Relaxed structures from a DFT study of an adatom of Ti on free-standing monolayer 2H-MoTe2

They can include metastable forms and reference structures, such as a clean host or a free molecule. Learned potentials proposed many of the starting structures, and made any amorphous part.

A slab (Mo36Te72Ti, charge +1, net moment 1 μB), relaxed in r2SCAN+rVV10:
109
Lattice="21.2375 0 0 -10.6187 18.3922 0 0 0 20" pbc="T T F"
Te 7.068 2.045 7.417
Te 10.62 2.044 7.393
Te 14.171 2.045 7.417
Te 0.001 2.112 7.434
Te 3.529 2.051 7.432
Te 17.711 2.051 7.433
Te -1.78 5.122 7.427
Te 1.782 5.121 7.428
Te 5.312 5.105 7.403
Te 8.851 5.103 7.393
Te 12.389 5.103 7.394
Te 15.928 5.105 7.404
Te -3.54 8.181 7.391
Te 0.001 8.177 7.399
Te 3.542 8.181 7.39
Te 7.08 8.165 7.393
Te 10.62 8.163 7.387
Te 14.16 8.164 7.393
Te -5.305 11.233 7.387
Te -1.769 11.246 7.391
Te 1.772 11.246 7.392
Te 5.308 11.234 7.387
Te 8.846 11.225 7.41
Te 12.394 11.225 7.41
Te -7.079 14.285 7.398
Te -3.555 14.316 7.414
Te 0.001 14.314 7.39
Te 3.557 14.316 7.414
Te 7.082 14.286 7.399
Te 10.619 14.261 7.403
Te -5.332 17.382 7.417
Te -1.774 17.377 7.397
Te 1.776 17.377 7.397
Te 5.333 17.382 7.417
Te -8.898 17.356 7.536
Te 8.899 17.357 7.535
Mo 3.575 0.035 9.246
Mo 10.619 0.006 9.192
Mo 17.664 0.033 9.247
Mo -1.787 3.098 9.249
Mo 1.79 3.096 9.249
Mo 5.3 3.076 9.22
Mo 8.855 3.065 9.194
Mo 12.384 3.065 9.195
Mo 15.939 3.076 9.22
Mo 0.001 6.147 9.212
Mo 7.083 6.123 9.192
Mo 10.62 6.126 9.188
Mo 14.157 6.124 9.193
Mo 3.561 6.155 9.202
Mo 17.679 6.155 9.202
Mo -5.307 9.197 9.188
Mo -1.769 9.202 9.189
Mo 1.772 9.202 9.189
Mo 5.309 9.197 9.187
Mo 8.852 9.173 9.19
Mo 12.389 9.173 9.19
Mo -7.055 12.247 9.2
Mo 7.057 12.247 9.2
Mo 10.62 12.236 9.211
Mo -3.543 12.253 9.189
Mo 0.001 12.27 9.185
Mo 3.546 12.254 9.19
Mo 8.853 15.184 9.237
Mo 12.387 15.182 9.237
Mo -5.339 15.335 9.212
Mo -1.764 15.335 9.191
Mo 1.767 15.335 9.192
Mo 5.341 15.336 9.212
Mo -3.54 18.385 9.205
Mo 3.542 18.385 9.206
Mo -0.001 0.186 9.3
Te -8.813 17.297 10.949
Te 8.814 17.298 10.95
Te 7.093 2.046 10.994
Te 10.619 2.043 10.992
Te 14.146 2.046 10.994
Te 3.563 2.068 11.043
Te 17.678 2.067 11.042
Te 5.324 5.128 11.003
Te 8.855 5.108 10.988
Te 12.384 5.108 10.988
Te 15.916 5.128 11.004
Te -1.798 5.18 11.011
Te 1.8 5.18 11.01
Te -3.543 8.198 10.992
Te 0.001 8.201 10.994
Te 3.546 8.198 10.992
Te 7.079 8.168 10.984
Te 10.62 8.161 10.989
Te 14.161 8.168 10.984
Te -5.295 11.224 10.995
Te -1.765 11.248 10.983
Te 1.768 11.248 10.983
Te 5.298 11.224 10.995
Te 8.836 11.205 10.987
Te 12.404 11.205 10.987
Te -7.046 14.248 11.032
Te 7.049 14.249 11.032
Te -3.537 14.304 10.979
Te 0.001 14.308 10.987
Te 3.539 14.304 10.98
Te -5.281 17.367 11.021
Te -1.76 17.37 10.992
Te 1.761 17.37 10.993
Te 5.282 17.367 11.022
Te 0.001 2.238 11.08
Te 10.62 14.216 11.053
Ti 0 0.014 12.613

A slab (Mo36Te72Ti, charge +2, net moment 2 μB), relaxed in HSE06:
109
Lattice="21.0747 0 0 -10.5374 18.2512 0 0 0 20" pbc="T T F"
Te 10.538 2.033 7.341
Te 8.784 5.071 7.339
Te 12.292 5.071 7.339
Te -3.517 8.108 7.343
Te 3.517 8.108 7.343
Te 7.03 8.109 7.341
Te 10.538 8.109 7.339
Te 14.046 8.109 7.341
Te -5.273 11.151 7.343
Te -1.759 11.151 7.34
Te 1.76 11.152 7.34
Te 5.274 11.151 7.342
Te 0 14.199 7.34
Te -1.756 17.243 7.343
Te 1.757 17.243 7.343
Te 0 2.024 7.444
Te 3.519 2.031 7.38
Te 7.025 2.034 7.358
Te 14.051 2.034 7.359
Te 17.556 2.032 7.381
Te -1.765 5.058 7.374
Te 1.765 5.059 7.373
Te 5.274 5.066 7.358
Te 15.801 5.066 7.358
Te 0 8.096 7.355
Te 8.787 11.152 7.358
Te 12.289 11.151 7.359
Te -7.038 14.193 7.373
Te -3.526 14.203 7.355
Te 3.526 14.204 7.355
Te 7.039 14.193 7.373
Te 10.538 14.188 7.379
Te -8.784 17.239 7.445
Te 8.785 17.24 7.445
Te -5.273 17.25 7.373
Te 5.274 17.251 7.374
Mo 7.037 0.004 9.148
Mo 10.538 0.005 9.133
Mo 14.039 0.003 9.149
Mo 8.787 3.048 9.136
Mo 12.289 3.048 9.136
Mo 3.522 6.091 9.148
Mo 7.033 6.085 9.136
Mo 10.538 6.084 9.131
Mo 14.042 6.085 9.136
Mo 17.553 6.092 9.148
Mo -1.761 9.122 9.132
Mo 1.762 9.123 9.132
Mo 5.273 9.124 9.132
Mo 8.785 9.118 9.136
Mo 12.29 9.118 9.136
Mo 15.802 9.124 9.132
Mo -3.518 12.164 9.133
Mo 0 12.168 9.126
Mo 3.518 12.164 9.132
Mo 7.022 12.156 9.148
Mo 14.053 12.156 9.148
Mo -1.756 15.216 9.133
Mo 1.756 15.216 9.133
Mo 0 0.001 9.245
Mo 3.546 0.03 9.195
Mo 17.531 0.03 9.196
Mo 5.274 3.045 9.163
Mo 15.801 3.045 9.164
Mo 1.799 3.054 9.195
Mo 19.277 3.054 9.196
Mo 0 6.067 9.157
Mo 10.537 12.162 9.163
Mo -5.283 15.218 9.157
Mo 5.283 15.218 9.157
Mo 8.792 15.166 9.195
Mo 12.284 15.166 9.195
Te 7.052 2.035 10.937
Te 10.538 2.031 10.925
Te 14.024 2.035 10.937
Te 0.001 2.119 10.943
Te 5.288 5.089 10.937
Te 8.789 5.074 10.926
Te 12.286 5.074 10.926
Te 15.787 5.09 10.937
Te -3.519 8.126 10.929
Te 0 8.122 10.924
Te 3.519 8.126 10.928
Te 7.028 8.11 10.924
Te 10.537 8.103 10.926
Te 14.047 8.11 10.924
Te -5.259 11.14 10.929
Te 5.259 11.141 10.928
Te 8.774 11.128 10.936
Te 12.301 11.127 10.936
Te -1.754 11.155 10.918
Te 1.754 11.155 10.918
Te -3.503 14.19 10.924
Te 0 14.193 10.918
Te 3.504 14.19 10.924
Te -8.703 17.192 10.942
Te -1.74 17.236 10.929
Te 1.74 17.235 10.929
Te 8.703 17.19 10.943
Te 3.557 2.054 10.985
Te 17.518 2.054 10.987
Te -1.779 5.116 10.956
Te 1.78 5.115 10.956
Te 10.538 14.144 10.986
Te -6.996 14.152 10.956
Te 6.998 14.152 10.956
Te -5.217 17.235 10.957
Te 5.218 17.234 10.957
Ti 0 0 12.661

A slab (Mo36Te72Ti, charge +1, net moment 3 μB), relaxed in HSE06:
109
Lattice="21.0747 0 0 -10.5374 18.2512 0 0 0 20" pbc="T T F"
Te 0.001 2.046 7.262
Te 3.522 2.034 7.255
Te 7.028 2.032 7.26
Te 10.538 2.031 7.256
Te 14.048 2.032 7.259
Te 17.554 2.034 7.255
Te -1.762 5.074 7.259
Te 1.763 5.074 7.26
Te 5.273 5.07 7.26
Te 8.783 5.071 7.255
Te 12.292 5.071 7.255
Te 15.803 5.071 7.26
Te -3.514 8.113 7.255
Te 0.001 8.109 7.259
Te 3.515 8.113 7.254
Te 7.028 8.111 7.256
Te 10.538 8.11 7.254
Te 14.048 8.111 7.256
Te 8.784 11.15 7.258
Te -5.268 11.151 7.255
Te -1.756 11.153 7.255
Te 1.757 11.153 7.255
Te 5.27 11.151 7.254
Te 12.293 11.15 7.26
Te -7.024 14.189 7.259
Te -3.515 14.197 7.259
Te 0 14.197 7.255
Te 3.515 14.197 7.257
Te 7.026 14.189 7.259
Te 10.539 14.185 7.255
Te -8.765 17.229 7.262
Te -5.262 17.241 7.26
Te -1.754 17.239 7.254
Te 1.754 17.239 7.254
Te 5.263 17.241 7.258
Te 8.767 17.229 7.26
Mo -0.001 0 9.016
Mo 7.031 0.002 9.047
Mo 10.538 0.002 9.044
Mo 14.044 0.003 9.046
Mo 8.784 3.046 9.046
Mo 12.292 3.046 9.045
Mo -3.516 6.088 9.047
Mo 0 6.077 9.048
Mo 3.517 6.088 9.047
Mo 7.03 6.084 9.046
Mo 10.538 6.084 9.045
Mo 14.046 6.084 9.045
Mo -5.27 9.125 9.045
Mo -1.758 9.125 9.044
Mo 1.759 9.125 9.044
Mo 5.271 9.125 9.044
Mo 8.784 9.123 9.045
Mo 12.292 9.122 9.045
Mo -7.023 12.162 9.047
Mo -3.514 12.166 9.044
Mo 0.001 12.168 9.043
Mo 3.515 12.167 9.043
Mo 7.025 12.161 9.046
Mo -5.274 15.213 9.048
Mo -1.756 15.213 9.044
Mo 1.757 15.212 9.043
Mo 5.274 15.213 9.047
Mo 3.527 0.017 9.052
Mo 17.55 0.017 9.051
Mo 1.778 3.045 9.052
Mo 5.27 3.043 9.052
Mo 15.805 3.042 9.051
Mo 19.298 3.047 9.052
Mo 10.537 12.167 9.051
Mo 8.79 15.191 9.051
Mo 12.288 15.189 9.052
Te 0 2.039 10.803
Te 3.525 2.035 10.846
Te 7.034 2.031 10.836
Te 10.538 2.03 10.833
Te 14.042 2.031 10.835
Te 17.551 2.035 10.844
Te -1.765 5.083 10.836
Te 1.766 5.083 10.836
Te 5.276 5.077 10.836
Te 8.785 5.072 10.835
Te 12.291 5.072 10.835
Te 15.8 5.076 10.835
Te -3.514 8.117 10.835
Te 0.001 8.114 10.831
Te 3.516 8.117 10.834
Te 7.027 8.112 10.833
Te 10.538 8.109 10.835
Te 14.049 8.111 10.834
Te -5.265 11.149 10.835
Te 5.267 11.15 10.833
Te 8.779 11.145 10.835
Te 12.296 11.145 10.835
Te -1.755 11.154 10.831
Te 1.757 11.154 10.831
Te -7.018 14.181 10.836
Te -3.511 14.195 10.831
Te 0.001 14.196 10.831
Te 3.512 14.195 10.83
Te 7.019 14.182 10.834
Te 10.538 14.182 10.844
Te -8.772 17.232 10.803
Te -5.253 17.239 10.836
Te -1.75 17.238 10.835
Te 1.752 17.237 10.834
Te 5.254 17.239 10.834
Te 8.772 17.232 10.803
Ti 0 0 12.746

A slab (Mo36Te72Ti, charge +1, net moment 3 μB), relaxed in HSE06:
109
Lattice="21.0747 0 0 -10.5374 18.2512 0 0 0 20" pbc="T T F"
Te 0.019 2.038 7.206
Te 3.518 2.036 7.221
Te 7.027 2.032 7.216
Te 10.535 2.032 7.215
Te 14.045 2.036 7.219
Te 17.545 2.038 7.205
Te -1.756 5.089 7.193
Te 1.767 5.069 7.22
Te 5.273 5.071 7.22
Te 8.781 5.072 7.217
Te 12.29 5.072 7.218
Te 15.797 5.07 7.218
Te -3.516 8.113 7.211
Te 0.005 8.112 7.212
Te 3.518 8.111 7.216
Te 7.028 8.11 7.218
Te 10.535 8.111 7.217
Te 14.045 8.112 7.214
Te 5.272 11.15 7.216
Te 8.781 11.15 7.22
Te -5.271 11.153 7.211
Te -1.756 11.153 7.208
Te 1.759 11.152 7.211
Te 12.291 11.15 7.216
Te -7.025 14.191 7.213
Te -3.512 14.196 7.209
Te 0.001 14.196 7.209
Te 3.514 14.192 7.213
Te 7.031 14.187 7.221
Te 10.533 14.187 7.221
Te -8.763 17.227 7.196
Te -5.265 17.24 7.214
Te -1.756 17.24 7.212
Te 1.754 17.24 7.213
Te 5.253 17.227 7.196
Te 8.782 17.216 7.207
Mo 3.51 0.002 9.002
Mo 7.027 0.003 9.003
Mo 10.536 0.003 9.002
Mo 14.053 0.002 9.001
Mo 1.77 3.05 9.019
Mo 5.274 3.044 9.01
Mo 8.782 3.045 9.006
Mo 12.289 3.044 9.008
Mo 15.794 3.049 9.017
Mo -1.756 3.062 8.971
Mo -3.512 6.081 8.999
Mo 0.001 6.08 9
Mo 3.517 6.086 9.009
Mo 7.027 6.085 9.008
Mo 10.536 6.085 9.008
Mo 14.046 6.087 9.008
Mo -1.756 9.124 8.997
Mo 1.76 9.125 9.001
Mo 5.272 9.124 9.006
Mo 8.782 9.124 9.008
Mo 12.291 9.124 9.005
Mo 15.803 9.125 9.001
Mo -3.513 12.167 8.997
Mo 0.001 12.167 8.997
Mo 3.515 12.165 9.002
Mo 7.025 12.163 9.01
Mo 10.538 12.163 9.01
Mo 14.049 12.165 9.002
Mo -8.783 15.21 9.002
Mo -5.269 15.21 8.999
Mo -1.756 15.21 8.998
Mo 1.758 15.21 8.998
Mo 5.272 15.211 9.001
Mo 8.782 15.194 9.02
Mo -10.518 18.241 8.972
Mo 7.008 18.241 8.972
Te -0.017 2.018 10.75
Te 3.528 2.025 10.798
Te 7.031 2.027 10.796
Te 10.533 2.027 10.795
Te 14.035 2.026 10.796
Te 17.58 2.018 10.75
Te -1.756 5.073 10.782
Te 1.762 5.085 10.797
Te 5.274 5.073 10.798
Te 8.782 5.071 10.797
Te 12.29 5.073 10.797
Te 15.801 5.085 10.795
Te -3.512 8.114 10.785
Te 0 8.114 10.785
Te 3.514 8.117 10.794
Te 7.026 8.111 10.797
Te 10.538 8.111 10.797
Te 14.049 8.117 10.794
Te 5.265 11.149 10.795
Te 8.781 11.148 10.798
Te 12.298 11.149 10.795
Te -5.266 11.154 10.788
Te -1.756 11.154 10.784
Te 1.755 11.154 10.789
Te -7.022 14.193 10.788
Te -3.511 14.194 10.785
Te 0 14.195 10.785
Te 3.511 14.194 10.787
Te 7.015 14.183 10.798
Te 10.548 14.183 10.798
Te -8.778 17.236 10.784
Te -5.266 17.236 10.788
Te -1.756 17.235 10.789
Te 1.755 17.236 10.787
Te 5.267 17.237 10.783
Te 8.782 17.258 10.751
Ti 19.315 1.016 12.807

A slab (Mo36Te72Ti, charge +1, net moment 1 μB), relaxed in HSE06:
109
Lattice="21.0747 0 0 -10.5374 18.2512 0 0 0 20" pbc="T T F"
Te 3.498 2.036 7.424
Te 7.01 2.029 7.406
Te 10.537 2.029 7.376
Te 14.064 2.029 7.404
Te 17.578 2.036 7.423
Te 0.001 2.108 7.416
Te -1.767 5.085 7.415
Te 1.768 5.085 7.417
Te 5.269 5.066 7.388
Te 8.78 5.063 7.378
Te 12.293 5.063 7.376
Te 15.806 5.066 7.385
Te -3.514 8.121 7.373
Te 0.001 8.116 7.381
Te 3.514 8.121 7.375
Te 7.023 8.101 7.378
Te 10.537 8.1 7.369
Te 14.051 8.102 7.376
Te -5.266 11.149 7.368
Te 5.266 11.148 7.369
Te 8.776 11.137 7.398
Te 12.299 11.138 7.397
Te -1.757 11.162 7.374
Te 1.758 11.162 7.374
Te 10.537 14.147 7.391
Te -7.029 14.176 7.387
Te -3.532 14.21 7.4
Te 0 14.207 7.371
Te 3.533 14.21 7.401
Te 7.03 14.176 7.387
Te -1.762 17.245 7.381
Te 1.761 17.245 7.381
Te -5.294 17.251 7.403
Te 5.294 17.25 7.401
Te -8.833 17.224 7.533
Te 8.834 17.224 7.532
Mo 3.553 0.035 9.231
Mo 10.537 0.007 9.168
Mo 17.521 0.034 9.229
Mo 8.787 3.041 9.172
Mo 12.287 3.041 9.17
Mo -1.771 3.078 9.232
Mo 1.772 3.078 9.233
Mo 5.256 3.057 9.201
Mo 15.818 3.057 9.198
Mo 0 6.106 9.191
Mo 3.535 6.111 9.181
Mo 7.025 6.076 9.17
Mo 10.538 6.079 9.164
Mo 14.049 6.075 9.168
Mo 17.54 6.111 9.178
Mo -5.267 9.13 9.162
Mo -1.756 9.134 9.164
Mo 1.756 9.134 9.165
Mo 5.267 9.13 9.164
Mo 8.783 9.1 9.167
Mo 12.292 9.1 9.166
Mo 10.538 12.139 9.192
Mo -6.997 12.15 9.179
Mo -3.519 12.159 9.165
Mo 0 12.18 9.16
Mo 3.519 12.159 9.166
Mo 6.997 12.151 9.18
Mo 8.789 15.056 9.221
Mo 12.285 15.055 9.221
Mo -5.302 15.223 9.192
Mo -1.75 15.219 9.168
Mo 1.75 15.219 9.167
Mo 5.303 15.224 9.192
Mo -3.515 18.241 9.185
Mo 3.515 18.24 9.183
Mo 0 0.21 9.281
Te -1.753 11.164 10.95
Te -3.511 14.195 10.947
Te 3.511 14.196 10.947
Te -8.75 17.167 10.914
Te 8.75 17.167 10.913
Te 7.038 2.03 10.963
Te 10.538 2.028 10.962
Te 14.038 2.031 10.961
Te 3.535 2.055 11.016
Te 17.54 2.055 11.014
Te -1.787 5.148 10.981
Te 1.786 5.148 10.983
Te 5.283 5.092 10.977
Te 8.787 5.069 10.957
Te 12.289 5.069 10.956
Te 15.792 5.092 10.974
Te -3.517 8.14 10.96
Te 0 8.143 10.964
Te 3.517 8.14 10.962
Te 7.023 8.105 10.953
Te 10.538 8.096 10.959
Te 14.053 8.104 10.951
Te -5.253 11.137 10.966
Te 5.253 11.138 10.967
Te 8.765 11.115 10.958
Te 12.311 11.114 10.957
Te 1.752 11.164 10.95
Te -6.993 14.137 11.006
Te 6.993 14.138 11.006
Te 10.537 14.097 11.031
Te 0 14.199 10.956
Te -5.238 17.234 10.999
Te -1.745 17.237 10.963
Te 1.746 17.237 10.962
Te 5.239 17.234 10.998
Te -0.001 2.233 11.065
Ti 0 0.008 12.632

A slab (Mo36Te72Ti, net moment 4 μB), relaxed in HSE06:
109
Lattice="21.0747 0 0 -10.5374 18.2512 0 0 0 20" pbc="T T F"
Te -6.985 14.16 7.345
Te 3.496 2.03 7.416
Te 7.009 2.025 7.406
Te 10.533 2.029 7.378
Te 14.056 2.03 7.398
Te 17.566 2.042 7.41
Te -0.006 2.081 7.414
Te -1.762 5.083 7.403
Te 1.763 5.073 7.415
Te 5.267 5.064 7.388
Te 8.778 5.065 7.378
Te 12.291 5.067 7.377
Te 15.805 5.071 7.382
Te -3.505 8.117 7.372
Te 0.005 8.113 7.38
Te 3.514 8.115 7.376
Te 7.023 8.104 7.378
Te 10.537 8.109 7.372
Te 14.054 8.106 7.371
Te -5.25 11.14 7.365
Te 5.265 11.149 7.374
Te 8.776 11.149 7.387
Te -1.746 11.155 7.372
Te 1.76 11.157 7.377
Te 12.307 11.15 7.39
Te -3.512 14.201 7.397
Te 0.006 14.199 7.373
Te 3.522 14.205 7.395
Te 7.012 14.183 7.374
Te 10.53 14.175 7.398
Te -5.282 17.24 7.395
Te -1.757 17.24 7.379
Te 1.755 17.241 7.381
Te 5.279 17.248 7.399
Te -8.831 17.224 7.528
Te 8.811 17.249 7.507
Mo 3.569 0.032 9.214
Mo 10.534 0.004 9.169
Mo 17.509 0.047 9.212
Mo 8.784 3.043 9.171
Mo 12.285 3.043 9.169
Mo -1.778 3.08 9.21
Mo 1.764 3.064 9.223
Mo 5.252 3.054 9.195
Mo 15.808 3.06 9.188
Mo -3.527 6.107 9.171
Mo -0.001 6.105 9.188
Mo 3.531 6.105 9.178
Mo 7.025 6.078 9.169
Mo 10.534 6.083 9.162
Mo 14.048 6.083 9.164
Mo -5.261 9.123 9.159
Mo -1.748 9.132 9.164
Mo 1.758 9.13 9.167
Mo 5.267 9.126 9.164
Mo 8.779 9.113 9.163
Mo 12.3 9.112 9.16
Mo 10.538 12.145 9.176
Mo -6.978 12.155 9.168
Mo -3.503 12.152 9.163
Mo 0.004 12.174 9.163
Mo 3.515 12.162 9.167
Mo 7.002 12.162 9.172
Mo 12.37 15.037 9.192
Mo 8.74 15.106 9.205
Mo -5.284 15.208 9.182
Mo -1.739 15.216 9.167
Mo 1.75 15.214 9.169
Mo 5.284 15.214 9.186
Mo -3.508 18.23 9.18
Mo 3.503 18.243 9.178
Mo -0.025 0.185 9.285
Te 10.54 8.109 10.949
Te 14.054 8.111 10.948
Te 12.314 11.136 10.943
Te -3.499 14.189 10.943
Te -8.746 17.154 10.897
Te 8.721 17.185 10.943
Te 3.525 2.042 11.007
Te 7.031 2.025 10.956
Te 10.535 2.029 10.959
Te 14.037 2.032 10.957
Te 17.539 2.062 11.001
Te -1.781 5.13 10.973
Te 1.777 5.127 10.975
Te 5.278 5.086 10.972
Te 8.784 5.071 10.955
Te 12.289 5.073 10.951
Te 15.794 5.092 10.964
Te -3.511 8.13 10.955
Te 0.003 8.135 10.964
Te 3.517 8.131 10.961
Te 7.025 8.109 10.951
Te -5.245 11.132 10.958
Te 5.259 11.142 10.96
Te 8.774 11.135 10.951
Te -1.746 11.157 10.953
Te 1.756 11.159 10.952
Te -6.964 14.129 11.014
Te 6.987 14.149 11
Te 10.539 14.139 10.985
Te 0.004 14.194 10.958
Te 3.507 14.194 10.952
Te -5.239 17.224 10.987
Te -1.745 17.233 10.963
Te 1.744 17.237 10.96
Te 5.236 17.238 10.984
Te -0.012 2.234 11.113
Ti -10.499 18.211 12.655

A slab (Mo36Te72Ti, net moment 2 μB), relaxed in HSE06:
109
Lattice="21.0747 0 0 -10.5374 18.2512 0 0 0 20" pbc="T T F"
Te 10.545 2.028 7.343
Te 1.761 5.102 7.326
Te 8.783 5.07 7.343
Te 12.294 5.073 7.346
Te -3.518 8.112 7.347
Te 3.515 8.119 7.34
Te 7.029 8.115 7.345
Te 10.539 8.115 7.344
Te 14.047 8.114 7.344
Te -1.758 11.15 7.34
Te 5.262 11.149 7.34
Te -5.272 11.155 7.343
Te 1.754 11.151 7.343
Te 8.782 11.155 7.348
Te 0.002 14.187 7.341
Te 3.509 14.189 7.346
Te -5.214 17.221 7.307
Te -1.735 17.229 7.337
Te 1.752 17.229 7.342
Te 8.712 17.206 7.347
Te 0.011 2.009 7.446
Te 3.531 2.042 7.363
Te 7.037 2.019 7.358
Te 14.047 2.028 7.351
Te 17.553 2.014 7.372
Te -1.759 5.063 7.358
Te 5.269 5.074 7.356
Te 15.807 5.062 7.363
Te -0.004 8.106 7.357
Te 12.288 11.169 7.366
Te -7.031 14.21 7.353
Te -3.515 14.194 7.362
Te 7.015 14.182 7.372
Te 10.526 14.207 7.362
Te 5.243 17.232 7.364
Te -8.793 17.296 7.469
Mo 14.022 0.001 9.14
Mo 5.292 3.049 9.143
Mo 8.797 3.042 9.132
Mo 12.295 3.045 9.135
Mo -3.51 6.094 9.141
Mo 0.004 6.074 9.145
Mo 3.503 6.106 9.137
Mo 7.032 6.092 9.131
Mo 10.537 6.087 9.131
Mo 14.045 6.089 9.136
Mo -1.764 9.131 9.134
Mo 1.761 9.128 9.132
Mo 5.267 9.128 9.13
Mo 8.787 9.129 9.134
Mo 12.293 9.124 9.135
Mo 15.799 9.129 9.133
Mo 7.014 12.139 9.139
Mo -7.009 12.179 9.14
Mo -3.511 12.152 9.133
Mo -0.004 12.163 9.13
Mo 3.509 12.163 9.133
Mo -5.273 15.228 9.144
Mo -1.739 15.209 9.132
Mo 1.753 15.199 9.133
Mo 5.247 15.2 9.149
Mo -3.48 18.22 9.137
Mo 0.007 18.247 9.131
Mo 3.695 0.007 9.155
Mo 15.795 3.03 9.153
Mo 1.822 3.147 9.156
Mo 19.269 3.064 9.165
Mo 10.517 12.181 9.15
Mo 8.769 15.194 9.166
Mo 12.285 15.16 9.16
Mo 6.983 18.238 9.168
Mo 10.347 18.181 9.206
Te -8.725 17.269 10.846
Te 3.548 2.05 10.938
Te 7.049 2.019 10.915
Te 10.542 2.026 10.92
Te 14.031 2.028 10.933
Te 0.019 2.085 10.888
Te -1.768 5.093 10.941
Te 5.276 5.084 10.917
Te 8.784 5.071 10.918
Te 12.29 5.074 10.92
Te 15.8 5.076 10.922
Te -3.519 8.122 10.924
Te -0.003 8.118 10.916
Te 3.517 8.126 10.924
Te 7.027 8.114 10.917
Te 10.538 8.111 10.921
Te 14.047 8.115 10.923
Te 5.256 11.141 10.926
Te 8.774 11.142 10.932
Te -5.265 11.151 10.926
Te -1.755 11.152 10.924
Te 1.751 11.151 10.919
Te 12.296 11.156 10.915
Te -7.012 14.19 10.94
Te -3.504 14.188 10.909
Te 0.001 14.185 10.922
Te 3.495 14.181 10.93
Te 6.993 14.152 10.927
Te -1.728 17.228 10.928
Te 1.742 17.226 10.926
Te 5.206 17.226 10.938
Te 17.539 2.026 10.951
Te 1.773 5.128 10.964
Te 10.532 14.19 10.955
Te -5.187 17.217 10.981
Te 8.628 17.156 11.027
Ti -10.518 18.246 12.693

A slab (Mo36Te72Ti, net moment 2 μB), relaxed in HSE06:
109
Lattice="21.0747 0 0 -10.5374 18.2512 0 0 0 20" pbc="T T F"
Te 10.533 2.029 7.34
Te -0.007 2.103 7.337
Te 5.268 5.067 7.343
Te 8.779 5.066 7.339
Te 12.291 5.067 7.341
Te 15.805 5.071 7.344
Te -3.508 8.118 7.335
Te 0.003 8.118 7.339
Te 3.513 8.119 7.334
Te 7.023 8.105 7.34
Te 10.538 8.109 7.338
Te 14.053 8.105 7.338
Te -5.252 11.139 7.331
Te 5.263 11.148 7.335
Te -1.749 11.156 7.335
Te 1.757 11.157 7.338
Te -6.984 14.155 7.303
Te 0.002 14.199 7.334
Te 7.001 14.174 7.321
Te -1.76 17.239 7.339
Te 1.753 17.241 7.342
Te 3.497 2.031 7.356
Te 7.009 2.025 7.362
Te 14.056 2.03 7.357
Te 17.57 2.041 7.365
Te -1.765 5.093 7.356
Te 1.763 5.084 7.366
Te 8.778 11.149 7.351
Te 12.308 11.147 7.353
Te -3.513 14.199 7.357
Te 3.515 14.202 7.352
Te 10.535 14.171 7.359
Te -5.285 17.235 7.35
Te 5.274 17.243 7.352
Te 8.803 17.234 7.437
Te -8.835 17.217 7.462
Mo 10.531 0.004 9.129
Mo 8.782 3.043 9.131
Mo 12.287 3.042 9.13
Mo 5.246 3.053 9.146
Mo 15.813 3.056 9.146
Mo -3.527 6.106 9.133
Mo -0.004 6.106 9.141
Mo 3.531 6.107 9.133
Mo 7.024 6.077 9.129
Mo 10.534 6.082 9.126
Mo 14.049 6.08 9.129
Mo -5.261 9.121 9.125
Mo -1.75 9.132 9.127
Mo 1.757 9.13 9.127
Mo 5.265 9.125 9.125
Mo 8.778 9.114 9.127
Mo 12.3 9.112 9.127
Mo 10.543 12.142 9.139
Mo -6.982 12.154 9.132
Mo -3.505 12.152 9.127
Mo 0.002 12.173 9.125
Mo 3.512 12.161 9.127
Mo 7 12.164 9.132
Mo 12.378 15.049 9.15
Mo -5.287 15.203 9.139
Mo -1.743 15.216 9.128
Mo 1.747 15.213 9.128
Mo 5.28 15.21 9.14
Mo -3.515 18.232 9.136
Mo 3.505 18.244 9.136
Mo 3.549 0.033 9.156
Mo 17.521 0.03 9.158
Mo -0.035 0.198 9.194
Mo -1.764 3.082 9.16
Mo 1.763 3.058 9.16
Mo 8.726 15.1 9.151
Te -8.785 17.176 10.841
Te 7.023 2.024 10.912
Te 10.533 2.028 10.919
Te 14.042 2.029 10.916
Te 17.554 2.048 10.943
Te -1.778 5.127 10.93
Te 1.777 5.117 10.921
Te 5.274 5.082 10.927
Te 8.782 5.069 10.917
Te 12.289 5.07 10.915
Te 15.798 5.085 10.926
Te -3.51 8.128 10.919
Te 0.003 8.132 10.923
Te 3.516 8.129 10.921
Te 7.023 8.108 10.913
Te 10.538 8.108 10.914
Te 14.054 8.107 10.914
Te -5.246 11.133 10.922
Te 5.258 11.142 10.919
Te 8.772 11.139 10.912
Te 12.313 11.136 10.911
Te -1.747 11.157 10.916
Te 1.755 11.158 10.913
Te -3.503 14.191 10.905
Te 0.002 14.195 10.919
Te 3.505 14.194 10.91
Te 10.536 14.153 10.933
Te -5.259 17.228 10.935
Te -1.752 17.235 10.922
Te 1.745 17.237 10.918
Te 5.245 17.235 10.935
Te 8.745 17.194 10.883
Te 3.513 2.036 10.951
Te -0.006 2.194 11.016
Te -6.968 14.135 10.976
Te 6.984 14.152 10.959
Ti -10.525 18.238 12.697
